Relaxed structures from a DFT study of an O vacancy holding one H in amorphous InGaZnO4 of low density (4.75 g/cm³)

They can include metastable forms and reference structures, such as a clean host or a free molecule. Learned potentials proposed many of the starting structures, and made any amorphous part.

A periodic cell (24 Ga, 1 H, 24 In, 95 O and 24 Zn atoms, charge -1), relaxed in HSE06:
168
Lattice="13.8357 0 0 0 13.8357 0 0 0 13.8357" pbc="T T T"
In 0.572 4.588 0.042
O 8.693 8.624 0.079
In 2.807 7.247 0.243
O 5.199 11.424 0.178
O 6.992 5.227 0.294
O 13.303 10.245 0.314
O 2.946 9.434 0.541
Zn 1.412 10.625 0.57
O 0.78 7.212 0.709
O 11.752 7.94 0.705
O 10.228 11.332 0.674
Zn 8.708 4.632 0.969
Ga 8.667 10.316 0.967
O 9.793 6.157 1.358
In 11.508 9.892 1.363
O 8.826 2.82 1.57
Zn 5.76 5.662 1.611
Zn 8.034 13.379 1.605
O 4.079 6.69 1.772
Zn 8.544 7.622 1.928
O 7.541 11.434 1.862
Ga 5.727 11.811 1.873
O 6.074 13.611 2.096
Zn 11.461 6.535 2.256
O 9.527 9.343 2.424
Zn 0.64 6.659 2.549
O 1.268 10.967 2.544
O 7.021 6.803 2.66
O 4.746 4.385 2.97
O 8.807 0.375 3.19
Ga 8.482 2.229 3.208
O 12.923 5.73 3.166
O 4.607 11.298 3.19
O 12.083 10.504 3.257
O 6.681 2.28 3.529
Ga 3.867 5.936 3.451
Ga 13.82 10.065 3.524
Ga 2.826 11.048 3.505
Ga 5.985 0.589 3.705
O 0.308 8.284 3.687
O 11.046 7.631 3.977
O 2.172 6.3 4.066
O 4.425 1.333 4.282
Ga 5.095 3.157 4.298
In 10.392 9.773 4.336
Ga 6.663 7.027 4.415
O 3.136 9.453 4.364
O 9.211 3.063 4.726
Zn 12.775 6.995 4.66
O 6.508 8.81 4.739
Ga 8.662 13.208 4.721
Zn 4.944 9.899 4.751
O 2.374 12.33 4.793
O 4.98 6.414 4.894
O 8.955 11.419 4.871
Zn 3.289 0.137 5.249
O 8.144 6.039 5.172
Zn 9.784 6.985 5.223
O 6.867 13.557 5.157
In 1.761 8.259 5.29
O 0.333 10.22 5.401
O 1.697 1.301 5.548
O 3.634 3.752 5.537
O 12.497 2.165 5.572
Ga 8.075 4.248 5.603
O 13.357 13.076 5.629
O 10.044 0.106 5.721
Zn 10.508 2.01 5.742
O 6.305 3.852 5.672
Zn 1.808 5.402 5.73
O 9.192 8.772 5.762
In 7.62 10.116 5.867
Ga 0.973 11.893 5.857
Ga 13.817 0.993 6.027
O 0.306 6.8 6.117
O 11.262 10.594 6.229
O 5.808 11.036 6.165
Zn 13.029 3.824 6.344
In 11.412 12.57 6.274
Ga 2.461 2.689 6.456
Ga 5.958 12.785 6.643
In 4.971 5.134 6.664
O 11.56 7.925 6.679
Zn 12.788 9.535 6.709
O 1.066 3.929 6.808
O 11.683 5.025 6.898
O 4.373 13.622 6.887
O 2.558 8.795 7.157
O 3.027 5.796 7.306
O 8.648 4.228 7.391
O 1.199 11.755 7.644
O 10.56 2.382 7.73
O 5.645 6.888 7.714
In 12.804 6.729 7.79
In 9.989 8.829 7.754
O 13.766 1.063 7.928
O 3.018 1.976 8.041
Ga 10.443 4.196 7.99
O 7.955 9.712 7.979
O 7.106 12.846 8.11
Zn 11.906 1.277 8.203
In 3.756 7.592 8.268
Zn 1.483 9.913 8.335
O 11.736 13.162 8.28
O 5.364 3.856 8.413
O 13.55 8.998 8.421
O 8.92 7.201 8.524
In 7.34 3.568 8.819
In 1.77 5.068 8.82
In 6.998 7.968 8.827
In 3.606 13.796 8.793
In 0.218 13.075 8.898
O 13.661 5.374 9.142
Zn 7.847 11.215 9.115
Ga 4.035 2.91 9.243
O 10.862 9.977 9.298
O 3.959 11.784 9.283
O 11.776 7.317 9.604
Ga 7.728 13.743 9.582
O 7.471 1.71 9.723
O 10.587 4.721 9.71
O 2.582 6.803 9.846
O 5.024 8.599 9.753
Ga 12.395 9.039 9.91
In 11.102 11.963 9.856
Ga 4.879 10.438 10.04
O 9.088 12.562 9.98
O 1.929 13.472 10.003
O 4.613 1.409 10.144
O 2.89 3.985 10.143
O 13.236 11.655 10.14
O 2.149 9.753 10.155
In 9.174 6.269 10.327
O 7.701 4.807 10.369
O 6.635 10.715 10.498
In 12.257 5.633 10.687
O 7.412 7.705 10.915
Ga 2.102 8.139 11.04
In 2.397 11.688 10.973
Ga 6.145 1.454 11.15
O 6.661 13.532 11.178
Zn 3.41 5.282 11.496
Ga 5.41 7.627 11.55
O 5.26 5.806 11.617
O 12.694 9.235 11.69
O 4.235 10.945 11.756
H 0.802 7.779 11.853
O 11.374 12.369 11.893
O 10.375 6.325 11.976
In 6.899 4.562 12.248
O 3.576 8.057 12.176
In 13.14 11.218 12.238
Zn 7.724 9.1 12.283
In 6.284 11.832 12.276
O 12.574 4.572 12.373
O 6.533 2.51 12.521
Zn 10.732 4.362 12.64
O 1.282 11.657 12.697
O 9.037 3.757 12.895
O 5.862 8.868 12.863
O 8.117 11.031 12.861
In 9.638 12.478 12.88
O 2.356 5.489 13.01
Ga 4.334 9.835 13.294
Zn 13.374 8.289 13.458
Zn 8.331 2.078 13.611
Zn 10.174 7.331 13.565
O 8.591 0.168 13.706

A periodic cell (24 Ga, 24 In, 96 O and 24 Zn atoms), relaxed in r2SCAN:
168
Lattice="13.8357 0 0 0 13.8357 0 0 0 13.8357" pbc="T T T"
O 8.597 8.602 0.103
O 13.287 10.189 0.235
O 5.184 11.452 0.239
O 7.025 5.287 0.302
In 2.894 7.253 0.404
O 10.245 11.29 0.537
O 11.786 7.9 0.634
O 2.921 9.44 0.636
Zn 1.353 10.613 0.575
O 0.87 6.922 0.898
Ga 8.659 10.341 0.925
Zn 8.738 4.652 0.979
In 11.509 9.866 1.34
O 9.806 6.183 1.369
O 8.798 2.84 1.572
Zn 8.032 13.434 1.6
Zn 5.84 5.597 1.699
O 4.193 6.718 1.868
O 7.575 11.477 1.867
Ga 5.758 11.827 1.939
Zn 8.546 7.65 1.981
O 6.072 13.633 2.135
Zn 11.482 6.532 2.26
O 9.539 9.374 2.383
O 1.267 10.951 2.54
O 7.083 6.754 2.73
Zn 0.695 6.549 2.764
O 4.804 4.395 3.032
O 8.803 0.407 3.197
Ga 8.488 2.264 3.234
O 12.886 5.706 3.24
O 12.097 10.519 3.218
O 4.62 11.275 3.224
Ga 3.919 5.938 3.531
Ga 13.82 10.052 3.526
Ga 2.828 11.032 3.51
O 6.689 2.301 3.581
Ga 5.988 0.606 3.749
O 0.296 8.266 3.726
O 11.015 7.663 3.913
O 2.201 6.27 4.105
In 10.379 9.833 4.311
O 4.436 1.351 4.359
Ga 5.129 3.165 4.377
O 3.13 9.433 4.387
Ga 6.683 7.043 4.474
Zn 12.71 7.046 4.71
O 6.514 8.836 4.727
Ga 8.654 13.245 4.735
O 9.221 3.1 4.758
Zn 4.928 9.887 4.795
O 2.393 12.334 4.794
O 8.935 11.452 4.865
O 4.999 6.436 4.976
Zn 9.768 7.011 5.163
O 6.861 13.569 5.2
Zn 3.301 0.127 5.284
O 8.143 6.067 5.259
In 1.735 8.298 5.37
O 0.359 10.239 5.398
O 1.711 1.32 5.518
O 12.48 2.191 5.629
O 3.642 3.779 5.577
O 13.373 13.109 5.641
Ga 8.099 4.272 5.674
O 9.189 8.8 5.736
O 10.007 0.167 5.759
Zn 10.479 2.064 5.827
O 6.327 3.848 5.772
Zn 1.814 5.406 5.774
In 7.612 10.141 5.895
Ga 0.985 11.92 5.865
Ga 13.834 1.028 6.026
O 0.321 6.793 6.131
O 11.278 10.656 6.143
O 5.78 11.03 6.203
In 11.404 12.635 6.278
Zn 13.006 3.864 6.375
Ga 2.472 2.682 6.468
O 11.588 7.96 6.569
In 4.975 5.144 6.74
Zn 12.769 9.6 6.661
Ga 5.96 12.78 6.677
O 1.058 3.926 6.85
O 11.677 5.071 6.937
O 4.364 13.599 6.938
O 2.546 8.831 7.246
O 3.01 5.802 7.35
O 8.682 4.25 7.459
In 9.98 8.803 7.725
O 1.221 11.788 7.658
O 10.574 2.443 7.815
In 12.783 6.795 7.782
O 5.612 6.908 7.792
O 0.001 1.129 7.932
O 7.932 9.703 8.012
O 3.003 1.951 8.053
Ga 10.474 4.263 8.1
Zn 11.993 1.4 8.187
O 7.107 12.815 8.156
In 3.706 7.575 8.348
O 11.747 13.273 8.273
O 8.92 7.142 8.423
O 13.52 9.063 8.365
Zn 1.463 9.961 8.391
O 5.33 3.885 8.514
In 1.702 5.002 8.804
In 3.563 13.743 8.831
In 7.334 3.596 8.858
In 7.015 7.939 8.878
In 0.204 13.119 8.889
O 10.81 10.156 9.119
O 13.626 5.483 9.183
Zn 7.866 11.185 9.173
Ga 3.998 2.88 9.277
O 3.789 11.64 9.278
O 11.642 7.509 9.514
Ga 7.676 13.746 9.626
O 7.443 1.721 9.751
O 10.704 4.823 9.817
Ga 12.319 9.244 9.797
In 11.072 12.093 9.845
O 2.518 6.716 9.922
O 4.937 8.574 9.875
Ga 4.849 10.435 10.087
O 13.21 11.687 10.118
O 9.026 12.569 10.13
O 1.9 13.462 10.059
O 4.574 1.386 10.186
O 2.804 3.927 10.174
In 9.252 6.368 10.315
O 1.806 9.654 10.309
O 7.749 4.886 10.373
O 6.587 10.737 10.528
In 12.345 5.99 10.766
O 7.614 7.755 10.896
In 2.289 11.623 10.998
Ga 1.822 7.988 11.072
Ga 6.115 1.5 11.181
O 6.591 13.56 11.208
Zn 3.387 5.247 11.448
O 5.206 5.847 11.611
Ga 5.085 7.656 11.6
O 12.383 9.491 11.587
O 4.158 10.938 11.801
O 0.263 7.218 11.851
O 11.365 12.587 11.872
O 10.498 6.421 11.999
In 6.926 4.652 12.239
O 3.284 7.974 12.245
Zn 7.625 9.067 12.297
In 13.063 11.375 12.255
In 6.237 11.873 12.313
O 12.649 4.688 12.435
O 6.553 2.585 12.52
Zn 10.744 4.478 12.585
O 1.226 11.709 12.757
In 9.561 12.492 12.784
O 9.088 3.801 12.9
O 5.712 8.835 12.863
O 8.046 11.005 12.876
O 2.49 5.354 13.117
Zn 13.08 8.409 13.097
In 0.484 5.525 13.25
Ga 4.287 9.926 13.396
Zn 8.332 2.114 13.598
Zn 10.099 7.375 13.596
O 8.532 0.19 13.678

A periodic cell (24 Ga, 1 H, 24 In, 95 O and 24 Zn atoms, charge +1), relaxed in r2SCAN:
168
Lattice="13.8357 0 0 0 13.8357 0 0 0 13.8357" pbc="T T T"
In 0.256 5.472 0.004
O 8.664 8.574 0.11
O 13.348 10.185 0.154
O 5.319 11.441 0.226
O 6.973 5.258 0.294
In 2.922 7.352 0.364
O 11.94 7.829 0.424
Zn 1.424 10.632 0.528
O 10.347 11.193 0.568
O 3.025 9.55 0.657
Zn 8.679 4.616 0.939
O 0.909 7.408 0.874
Ga 8.735 10.288 0.949
O 9.832 6.119 1.264
In 11.609 9.702 1.274
O 8.804 2.824 1.575
Zn 5.786 5.576 1.686
Zn 8.081 13.424 1.659
O 13.306 5.333 1.919
O 4.151 6.701 1.855
Zn 8.552 7.557 1.918
O 7.67 11.431 1.898
Ga 5.831 11.782 1.944
Zn 11.608 6.213 2.018
O 6.135 13.589 2.171
O 9.649 9.239 2.412
O 1.27 10.886 2.507
Zn 0.706 6.655 2.696
O 7.088 6.703 2.705
O 4.764 4.388 3.035
O 8.835 0.426 3.249
Ga 8.486 2.279 3.245
O 12.124 10.386 3.162
O 4.651 11.233 3.197
Ga 2.853 11.003 3.447
Ga 3.858 5.926 3.512
Ga 0.021 9.998 3.515
O 6.687 2.318 3.593
Ga 5.976 0.624 3.745
O 11.232 6.807 3.827
O 0.189 8.179 3.796
O 2.136 6.249 4.098
O 4.42 1.375 4.335
O 3.111 9.395 4.334
In 10.335 10.084 4.251
Ga 5.104 3.178 4.388
Ga 6.614 7.011 4.433
O 6.497 8.808 4.672
O 2.41 12.334 4.712
O 9.21 3.123 4.774
Zn 9.686 6.944 4.823
Zn 4.901 9.861 4.795
Ga 8.617 13.31 4.806
Zn 12.672 7.182 4.935
O 8.871 11.499 4.862
O 4.931 6.438 4.961
Zn 3.288 0.138 5.245
O 6.821 13.597 5.219
O 8.072 6.086 5.255
In 1.779 8.255 5.393
O 0.41 10.238 5.352
O 9.306 8.758 5.549
O 1.724 1.334 5.553
O 3.591 3.807 5.604
O 13.394 13.13 5.628
O 12.482 2.205 5.703
Ga 8.06 4.286 5.669
O 9.973 0.2 5.846
O 6.286 3.865 5.787
Zn 1.856 5.356 5.811
In 7.616 10.074 5.823
Ga 1.015 11.937 5.803
Zn 10.472 2.102 5.86
O 11.323 10.757 6.041
Ga 0.016 1.042 6.062
O 0.353 6.749 6.155
O 5.792 10.996 6.165
In 11.437 12.724 6.312
Ga 2.471 2.681 6.536
Zn 13.008 3.848 6.542
O 11.712 8.036 6.535
Zn 12.802 9.717 6.632
Ga 5.901 12.747 6.654
In 4.932 5.168 6.769
O 1.058 3.915 6.935
O 4.314 13.586 6.909
O 11.695 5.118 6.988
O 2.636 8.818 7.217
O 2.97 5.805 7.439
O 8.65 4.25 7.452
In 9.988 8.705 7.63
O 1.247 11.792 7.599
O 10.602 2.468 7.847
In 12.863 6.833 7.828
O 5.553 6.908 7.818
O 7.971 9.659 7.901
O 0.015 1.078 7.967
O 2.992 1.965 8.124
Ga 10.441 4.294 8.08
O 7.065 12.789 8.112
Zn 12.032 1.435 8.231
O 13.642 9.12 8.266
O 11.799 13.268 8.335
Zn 1.605 9.995 8.351
O 5.276 3.867 8.507
O 8.889 7.168 8.502
In 3.639 7.56 8.484
In 7.273 3.541 8.805
In 6.961 7.977 8.85
In 3.534 13.776 8.819
In 1.673 5.018 8.913
In 0.168 13.008 8.88
O 10.829 10.141 8.965
Zn 7.847 11.165 9.054
O 13.567 5.426 9.232
O 3.88 11.714 9.285
Ga 3.966 2.909 9.367
O 11.801 7.599 9.515
Ga 12.43 9.401 9.637
Ga 7.655 13.721 9.573
O 7.411 1.689 9.718
O 10.596 4.852 9.799
In 11 12.048 9.816
O 4.963 8.587 9.866
O 9.006 12.536 10.013
O 1.841 13.418 10.031
O 2.366 6.792 10.053
Ga 4.887 10.444 10.077
O 13.137 11.423 10.067
O 4.549 1.383 10.229
O 1.985 9.715 10.247
O 2.797 3.969 10.271
O 7.599 4.781 10.386
In 9.044 6.257 10.355
O 6.658 10.679 10.482
In 12.199 5.944 10.732
O 7.389 7.667 10.938
In 2.387 11.648 11.005
Ga 6.115 1.453 11.179
O 6.629 13.527 11.182
Ga 1.748 8.148 11.278
O 12.219 9.454 11.531
Zn 3.188 5.366 11.578
Ga 5.236 7.629 11.601
O 5.082 5.807 11.706
H 11.418 8.977 11.781
O 4.257 10.977 11.801
O 11.386 12.542 11.836
O 10.385 6.486 11.913
O 3.416 8.045 12.249
In 6.764 4.575 12.255
Zn 7.671 9.044 12.304
In 13.088 11.384 12.256
In 6.345 11.835 12.285
O 12.576 4.884 12.51
O 6.561 2.499 12.551
Zn 10.717 4.529 12.691
O 1.239 11.746 12.715
O 9.075 3.791 12.884
O 5.807 8.835 12.893
O 8.161 10.971 12.861
In 9.652 12.475 12.892
O 2.201 5.492 13.203
Zn 13.668 8.332 13.218
Ga 4.383 9.928 13.375
Zn 8.353 2.091 13.594
Zn 10.175 7.358 13.571
O 8.603 0.166 13.734

A periodic cell (24 Ga, 1 H, 24 In, 95 O and 24 Zn atoms, charge +1), relaxed in HSE06:
168
Lattice="13.8357 0 0 0 13.8357 0 0 0 13.8357" pbc="T T T"
In 0.23 5.465 0.01
O 8.669 8.553 0.107
O 13.415 10.311 0.124
O 5.335 11.433 0.209
O 6.961 5.249 0.283
In 2.888 7.363 0.357
Zn 1.47 10.751 0.528
O 3.006 9.554 0.597
O 10.317 11.243 0.644
Zn 8.661 4.607 0.913
O 0.867 7.385 0.877
Ga 8.74 10.262 0.956
In 11.654 9.771 1.171
O 9.896 6.088 1.251
O 8.831 2.834 1.597
Zn 5.765 5.587 1.675
Zn 8.07 13.372 1.674
O 4.109 6.693 1.842
O 13.283 5.304 1.921
Zn 8.561 7.539 1.89
O 7.646 11.379 1.901
Ga 5.815 11.755 1.938
Zn 11.502 5.846 2.241
O 6.124 13.553 2.192
O 9.674 9.206 2.395
O 1.274 10.864 2.531
Zn 0.678 6.651 2.709
O 7.096 6.691 2.692
O 4.731 4.384 3.02
O 12.123 10.328 3.102
O 8.817 0.419 3.244
Ga 8.469 2.269 3.243
O 4.625 11.184 3.171
Ga 3.831 5.918 3.504
Ga 0.009 9.98 3.522
Ga 2.837 11 3.49
O 6.67 2.314 3.573
Ga 5.972 0.623 3.744
O 0.147 8.159 3.827
O 11.222 6.539 3.986
O 2.115 6.245 4.101
In 10.328 10.102 4.199
O 4.414 1.371 4.323
Ga 5.078 3.176 4.371
Ga 6.605 6.99 4.416
O 3.089 9.399 4.386
O 6.5 8.783 4.678
O 2.389 12.338 4.731
O 9.186 3.117 4.767
Zn 4.91 9.846 4.774
O 8.864 11.487 4.837
Ga 8.619 13.302 4.798
O 4.923 6.422 4.939
Zn 9.675 6.93 4.919
Zn 12.658 7.169 4.989
O 6.831 13.605 5.217
Zn 3.272 0.153 5.255
O 8.039 6.063 5.258
In 1.745 8.272 5.425
O 0.381 10.232 5.36
O 9.327 8.77 5.53
O 1.713 1.348 5.575
O 12.496 2.236 5.624
O 3.573 3.816 5.604
O 13.382 13.143 5.615
Ga 8.03 4.263 5.668
O 9.997 0.18 5.803
Zn 10.494 2.087 5.798
O 6.256 3.862 5.763
Zn 1.859 5.37 5.828
In 7.617 10.066 5.795
Ga 0.985 11.936 5.806
Ga 13.829 1.057 6.037
O 11.346 10.761 5.965
O 5.813 11.005 6.129
O 0.356 6.771 6.209
In 11.441 12.709 6.31
Ga 2.454 2.701 6.549
Zn 13.005 3.842 6.531
O 11.699 8.031 6.588
Ga 5.915 12.747 6.646
Zn 12.776 9.727 6.689
In 4.929 5.169 6.761
O 4.329 13.584 6.9
O 1.052 3.934 6.955
O 11.711 5.119 7.023
O 2.576 8.81 7.257
O 8.621 4.241 7.452
O 2.981 5.806 7.454
In 9.956 8.723 7.618
O 1.176 11.78 7.6
O 10.602 2.472 7.776
O 5.544 6.918 7.808
O 13.796 1.107 7.941
In 12.848 6.824 7.87
O 7.955 9.65 7.873
Ga 10.423 4.278 8.049
O 3.021 1.985 8.117
O 7.065 12.794 8.11
Zn 11.954 1.377 8.253
O 11.758 13.255 8.309
O 13.574 9.121 8.355
Zn 1.543 9.998 8.392
O 5.297 3.875 8.498
O 8.889 7.186 8.516
In 3.641 7.573 8.476
In 7.278 3.528 8.827
In 6.955 7.973 8.841
In 3.604 13.808 8.815
In 1.678 5.051 8.925
O 10.842 10.158 8.916
In 0.214 13.089 8.875
Zn 7.858 11.163 9.039
O 13.581 5.448 9.272
O 3.947 11.762 9.306
Ga 3.977 2.935 9.362
O 11.764 7.526 9.584
Ga 7.686 13.71 9.567
O 7.434 1.677 9.718
Ga 12.313 9.297 9.691
O 10.564 4.803 9.773
In 11.049 12.049 9.848
O 4.97 8.59 9.856
O 2.366 6.831 10.042
O 9.044 12.526 9.952
O 1.911 13.463 9.991
Ga 4.901 10.446 10.081
O 13.179 11.636 10.096
O 4.583 1.411 10.212
O 2.809 3.997 10.259
In 9.03 6.232 10.344
O 2.045 9.777 10.26
O 7.597 4.756 10.408
O 6.677 10.671 10.476
In 12.153 5.841 10.737
O 7.384 7.657 10.918
In 2.44 11.715 10.997
Ga 6.138 1.434 11.177
O 6.658 13.514 11.179
Ga 1.791 8.205 11.27
O 12.096 9.722 11.484
Zn 3.186 5.383 11.594
Ga 5.257 7.618 11.593
O 5.09 5.796 11.709
O 4.283 10.981 11.797
O 10.336 6.343 11.923
O 11.387 12.614 11.867
H 11.815 9.032 12.115
O 3.442 8.009 12.249
In 13.161 11.512 12.227
In 6.74 4.543 12.261
Zn 7.684 9.035 12.299
In 6.376 11.821 12.277
O 12.581 4.841 12.525
O 6.542 2.482 12.554
Zn 10.708 4.463 12.707
O 1.31 11.872 12.706
O 9.068 3.726 12.902
O 5.817 8.833 12.878
O 8.19 10.972 12.86
In 9.681 12.472 12.927
O 2.162 5.503 13.206
Zn 13.812 8.431 13.186
Ga 4.398 9.926 13.359
Zn 10.2 7.337 13.537
Zn 8.362 2.053 13.625
O 8.597 0.134 13.756
O 11.917 8.125 13.799

A periodic cell (24 Ga, 1 H, 24 In, 95 O and 24 Zn atoms, charge +1), relaxed in r2SCAN:
168
Lattice="13.8357 0 0 0 13.8357 0 0 0 13.8357" pbc="T T T"
In 0.011 5.686 0.002
O 8.666 8.538 0.138
O 13.393 10.155 0.134
O 5.438 11.579 0.227
O 6.967 5.25 0.307
O 12.029 7.764 0.321
In 3.093 7.618 0.548
Zn 1.386 10.722 0.539
O 3.071 9.713 0.604
O 10.376 11.15 0.637
Zn 8.669 4.586 0.93
O 1.164 7.167 0.926
Ga 8.774 10.24 1.007
O 9.854 6.08 1.231
In 11.678 9.635 1.234
O 8.805 2.792 1.56
Zn 8.118 13.403 1.674
Zn 5.839 5.516 1.752
O 4.256 6.739 1.931
Zn 8.589 7.506 1.925
O 7.711 11.401 1.947
O 13.255 5.356 1.967
Ga 5.887 11.8 1.99
Zn 11.524 6.072 2.141
O 6.178 13.598 2.212
O 9.693 9.172 2.428
O 1.29 10.864 2.53
Zn 0.751 6.583 2.74
O 7.154 6.635 2.748
O 4.764 4.389 3.058
O 12.144 10.334 3.137
O 8.859 0.429 3.246
Ga 8.494 2.278 3.241
O 4.658 11.195 3.164
Ga 0.032 9.979 3.541
Ga 2.864 11.006 3.483
O 6.699 2.341 3.61
Ga 3.886 5.933 3.563
Ga 6.003 0.644 3.775
O 0.214 8.157 3.795
O 11.214 6.765 3.9
O 2.167 6.248 4.136
O 3.127 9.382 4.347
In 10.367 10.062 4.253
O 4.437 1.379 4.356
Ga 5.104 3.184 4.423
Ga 6.649 7.017 4.452
O 6.539 8.82 4.638
O 2.426 12.324 4.75
O 9.22 3.147 4.751
Zn 4.929 9.842 4.776
Ga 8.649 13.301 4.798
Zn 9.693 6.949 4.918
Zn 12.684 7.209 4.946
O 8.904 11.49 4.858
O 4.966 6.457 4.992
O 6.858 13.602 5.224
Zn 3.295 0.145 5.266
O 8.071 6.101 5.32
In 1.769 8.284 5.432
O 0.408 10.22 5.385
O 1.741 1.352 5.548
O 12.501 2.229 5.63
O 3.6 3.826 5.619
O 9.32 8.773 5.586
O 13.424 13.139 5.616
Ga 8.058 4.286 5.662
O 10.008 0.205 5.809
Zn 10.497 2.106 5.803
O 6.284 3.879 5.806
Zn 1.855 5.375 5.838
In 7.637 10.081 5.831
Ga 1.021 11.922 5.838
Ga 0.021 1.061 6.022
O 11.377 10.76 6.013
O 5.806 10.999 6.135
O 0.355 6.765 6.178
In 11.463 12.724 6.3
Ga 2.473 2.698 6.545
Zn 13.004 3.844 6.528
O 11.706 8.042 6.555
Ga 5.93 12.744 6.646
Zn 12.796 9.727 6.74
In 4.934 5.203 6.794
O 1.054 3.929 6.943
O 4.351 13.595 6.907
O 11.692 5.112 6.989
O 2.566 8.868 7.271
O 8.642 4.261 7.441
O 2.966 5.829 7.453
O 1.211 11.785 7.635
In 9.976 8.692 7.677
O 10.588 2.467 7.782
In 12.844 6.821 7.838
O 5.52 6.971 7.84
O 0.007 1.16 7.928
O 7.96 9.67 7.916
O 3.009 1.984 8.125
Ga 10.428 4.279 8.058
O 7.094 12.788 8.094
Zn 11.997 1.423 8.204
O 11.786 13.302 8.292
O 13.575 9.076 8.39
O 5.272 3.902 8.508
O 8.816 7.186 8.534
In 3.605 7.605 8.494
Zn 1.512 10.001 8.457
In 7.266 3.559 8.786
In 3.62 13.798 8.828
In 1.646 5.023 8.909
In 6.917 8.031 8.898
In 0.241 13.145 8.879
O 10.852 10.143 8.975
Zn 7.892 11.177 9.072
O 13.538 5.423 9.254
O 3.896 11.715 9.291
Ga 3.959 2.95 9.371
O 11.646 7.498 9.486
Ga 7.736 13.748 9.515
O 7.455 1.709 9.685
O 10.525 4.787 9.792
Ga 12.307 9.236 9.761
In 11.089 12.062 9.819
O 4.906 8.593 9.947
O 2.292 6.826 10.01
O 9.065 12.545 9.954
O 1.936 13.5 10.032
Ga 4.895 10.463 10.114
O 13.227 11.689 10.077
O 4.584 1.427 10.209
O 2.802 4.019 10.275
O 2.029 9.723 10.337
O 7.556 4.771 10.391
In 8.995 6.241 10.351
O 6.682 10.662 10.491
In 12.112 5.868 10.722
O 7.301 7.662 10.998
In 2.393 11.709 11.012
Ga 6.156 1.461 11.136
O 6.667 13.541 11.097
Ga 1.698 8.127 11.294
Zn 3.179 5.54 11.538
O 12.351 9.504 11.541
Ga 5.256 7.587 11.64
O 5.097 5.76 11.735
O 4.295 11.073 11.817
O 10.296 6.399 11.925
O 11.395 12.557 11.858
In 13.127 11.376 12.194
In 6.771 4.521 12.278
O 3.301 7.652 12.302
In 6.466 11.906 12.259
Zn 7.635 9.027 12.368
H 1.556 4.046 12.467
O 12.475 4.832 12.51
O 6.537 2.447 12.568
Zn 10.62 4.488 12.685
O 1.264 11.813 12.732
O 1.723 4.939 12.794
Zn 13.44 8.431 12.825
O 8.991 3.727 12.872
O 5.707 8.834 12.95
O 8.191 10.931 12.887
In 9.715 12.412 12.944
Ga 4.479 10.139 13.416
Zn 10.224 7.376 13.535
Zn 8.321 2.021 13.6
O 8.563 0.087 13.714
